Relaxed point defects in Bi4Te3 (R-3m)

Each is one defect in a periodic cell, named by the atoms that it adds and removes. Nearby atoms may have rearranged, and its site needn't be the most stable one. Unless it was free, the lattice is the bulk crystal's, which may come from another functional.

One Bi vacancy (Bi35Te27), relaxed in r2SCAN+rVV10:
62
Lattice="6.673 11.558 0 -20.0191 -11.558 0 -2.2243 1.2842 14.1459" pbc="T T T"
Te -11.122 -3.854 0.001
Te -8.896 0.001 0.001
Te -4.456 0.006 0.005
Te -6.671 3.851 0.021
Te -2.233 3.856 0.005
Te 2.227 3.86 -0.001
Te 4.444 7.7 -0.001
Bi -13.333 -2.556 1.937
Bi -8.908 -2.562 1.94
Bi -11.126 1.267 1.937
Bi -6.696 1.263 1.91
Bi -2.2 1.27 1.903
Bi -4.442 5.168 1.91
Bi -15.561 -6.427 2.01
Bi -0.021 5.131 2.005
Bi 2.219 9.011 2.005
Te -13.349 -5.117 3.674
Te -11.124 -1.283 3.665
Te -6.687 -1.312 3.677
Te -8.916 2.561 3.674
Te -4.443 2.565 3.668
Te 0.009 2.559 3.664
Te -2.207 6.447 3.677
Te 2.205 6.433 3.688
Te 4.461 10.271 3.664
Bi -4.446 0.02 6.243
Bi -6.66 3.845 6.233
Bi -2.24 3.84 6.243
Bi -17.792 -7.711 6.279
Bi -15.564 -3.852 6.279
Bi -11.121 -3.85 6.279
Bi -13.348 0.001 6.253
Bi -8.9 -0.002 6.279
Bi -0.005 7.708 6.449
Bi -15.555 -6.43 7.89
Bi -13.346 -2.563 7.899
Bi -11.126 1.281 7.899
Bi -6.667 1.29 7.89
Bi -2.23 1.287 7.886
Bi -4.451 5.128 7.89
Bi -0.015 5.054 7.942
Bi 2.289 9.044 7.942
Bi -8.963 -2.531 7.975
Te -20.022 -8.983 10.449
Te -15.578 -1.285 10.449
Te -17.791 -5.139 10.457
Te -13.349 -5.124 10.462
Te -11.138 -1.275 10.46
Te -6.672 -1.28 10.467
Te -8.91 2.565 10.462
Te -4.438 2.562 10.466
Te -2.228 6.418 10.467
Bi -17.875 -7.757 12.106
Bi -15.565 -3.757 12.106
Bi -11.138 -3.754 12.11
Bi -8.991 -0.035 12.11
Bi -4.366 -0.037 12.108
Bi -2.15 3.799 12.108
Bi 0.001 7.705 12.126
Bi -6.677 3.855 12.189
Te -15.562 1.279 14.141
Te -2.221 8.988 14.136
